Relaxed crystal structures

CaGe4Se5 (P1), relaxed in r2SCAN+rVV10:
{"group": "P1", "cell": {"a": 7.299, "b": 6.986, "c": 5.76, "alpha": 65.47, "beta": 63.31, "gamma": 79.99}, "sites": [["Ca", "1a", 0.02, 0.993, 0.01], ["Ge", "1a", 0.6417, 0.8127, 0.8292], ["Ge", "1a", 0.2555, 0.5749, 0.6339], ["Ge", "1a", 0.8554, 0.3888, 0.4199], ["Ge", "1a", 0.4565, 0.2034, 0.2161], ["Se", "1a", -0.0015, 0.0018, 0.5204], ["Se", "1a", 0.6075, 0.8014, 0.3005], ["Se", "1a", 0.2159, 0.581, 0.0965], ["Se", "1a", 0.8119, 0.4009, 0.897], ["Se", "1a", 0.4215, 0.2022, 0.6894]]}

Bi4Se5S (P21/m), relaxed in r2SCAN+rVV10:
{"group": "P2_1/m", "cell": {"a": 11.929, "b": 4.094, "c": 11.467, "beta": 89.41}, "sites": [["Bi", "2e", 0.5138, 0.25, 0.1773], ["Bi", "2e", 0.6499, 0.75, 0.4686], ["Se", "2e", 0.6227, 0.75, 0.0557], ["Se", "2e", 0.7132, 0.25, 0.3073], ["S", "2e", 0.4536, 0.75, 0.3732], ["Bi", "2e", 0.0149, 0.25, 0.3294], ["Bi", "2e", 0.157, 0.75, 0.0362], ["Se", "2e", 0.1275, 0.75, 0.4466], ["Se", "2e", 0.2178, 0.25, 0.1964], ["Se", "2e", 0.9474, 0.75, 0.1339]]}

Sb4Se5S (P21/m), relaxed in r2SCAN+rVV10:
{"group": "P2_1/m", "cell": {"a": 12.007, "b": 3.965, "c": 11.548, "beta": 89.27}, "sites": [["Sb", "2e", 0.5299, 0.25, 0.1773], ["Sb", "2e", 0.6403, 0.75, 0.4695], ["Se", "2e", 0.6256, 0.75, 0.0575], ["Se", "2e", 0.7076, 0.25, 0.3116], ["S", "2e", 0.4556, 0.75, 0.3799], ["Sb", "2e", 0.0306, 0.25, 0.3296], ["Sb", "2e", 0.1454, 0.75, 0.0367], ["Se", "2e", 0.1294, 0.75, 0.4456], ["Se", "2e", 0.2115, 0.25, 0.1923], ["Se", "2e", 0.9474, 0.75, 0.1301]]}

Sb4Se5S (P21), relaxed in r2SCAN+rVV10:
{"group": "P2_1", "cell": {"a": 12.96, "b": 10.226, "c": 4.279, "beta": 90.55}, "sites": [["Sb", "2a", 0.0111, 0.198, 0.6452], ["Sb", "2a", 0.2415, 0.3414, 0.1439], ["Sb", "2a", 0.5061, 0.3346, 0.1438], ["Sb", "2a", 0.7374, 0.1929, 0.6463], ["Se", "2a", 0.1506, 0.1219, 0.2443], ["Se", "2a", 0.0964, 0.4257, 0.752], ["Se", "2a", 0.6458, 0.412, 0.7465], ["Se", "2a", 0.5931, 0.1079, 0.2493], ["Se", "2a", 0.8703, 0.3158, 0.2791], ["S", "2a", 0.3697, 0.2291, 0.7981]]}

Sb4TeSe5 (P21), relaxed in r2SCAN+rVV10:
{"group": "P2_1", "cell": {"a": 13.279, "b": 10.301, "c": 4.32, "beta": 90.57}, "sites": [["Sb", "2a", 0.0088, 0.19, 0.6466], ["Sb", "2a", 0.2327, 0.3356, 0.1519], ["Sb", "2a", 0.5184, 0.3283, 0.1526], ["Sb", "2a", 0.7411, 0.1793, 0.643], ["Se", "2a", 0.1453, 0.1162, 0.247], ["Se", "2a", 0.0917, 0.4161, 0.7481], ["Se", "2a", 0.655, 0.3983, 0.7476], ["Se", "2a", 0.5987, 0.0997, 0.2501], ["Se", "2a", 0.8705, 0.3022, 0.2809], ["Te", "2a", 0.3718, 0.2006, 0.7565]]}

SnGe4Se5 (Pnma), relaxed in r2SCAN+rVV10:
{"group": "Pnma", "cell": {"a": 11.087, "b": 19.284, "c": 4.561}, "sites": [["Sn", "4c", 0.0985, 0.25, 0.1108], ["Ge", "8d", 0.1239, 0.0471, 0.1286], ["Ge", "8d", 0.1335, 0.6495, 0.1218], ["Se", "4c", 0.8452, 0.25, 0.5149], ["Se", "8d", 0.8492, 0.0513, 0.5003], ["Se", "8d", 0.8579, 0.645, 0.4932]]}

Sn4GeSe5 (Pnma), relaxed in r2SCAN+rVV10:
{"group": "Pnma", "cell": {"a": 11.423, "b": 20.266, "c": 4.584}, "sites": [["Ge", "4c", 0.1336, 0.25, 0.1341], ["Sn", "8d", 0.1178, 0.0521, 0.1134], ["Sn", "8d", 0.1128, 0.6512, 0.1191], ["Se", "4c", 0.8525, 0.25, 0.4729], ["Se", "8d", 0.855, 0.0495, 0.4882], ["Se", "8d", 0.8516, 0.6546, 0.4958]]}

Sb4TeSe5 (P21/m), relaxed in r2SCAN+rVV10:
{"group": "P2_1/m", "cell": {"a": 12.142, "b": 4.035, "c": 11.663, "beta": 90.87}, "sites": [["Sb", "2e", 0.5347, 0.25, 0.1611], ["Sb", "2e", 0.6512, 0.75, 0.4506], ["Se", "2e", 0.6317, 0.75, 0.0466], ["Se", "2e", 0.7153, 0.25, 0.2987], ["Te", "2e", 0.4348, 0.75, 0.3604], ["Sb", "2e", 0.0288, 0.25, 0.3286], ["Sb", "2e", 0.1422, 0.75, 0.0403], ["Se", "2e", 0.1243, 0.75, 0.4455], ["Se", "2e", 0.2057, 0.25, 0.1956], ["Se", "2e", 0.9462, 0.75, 0.1265]]}
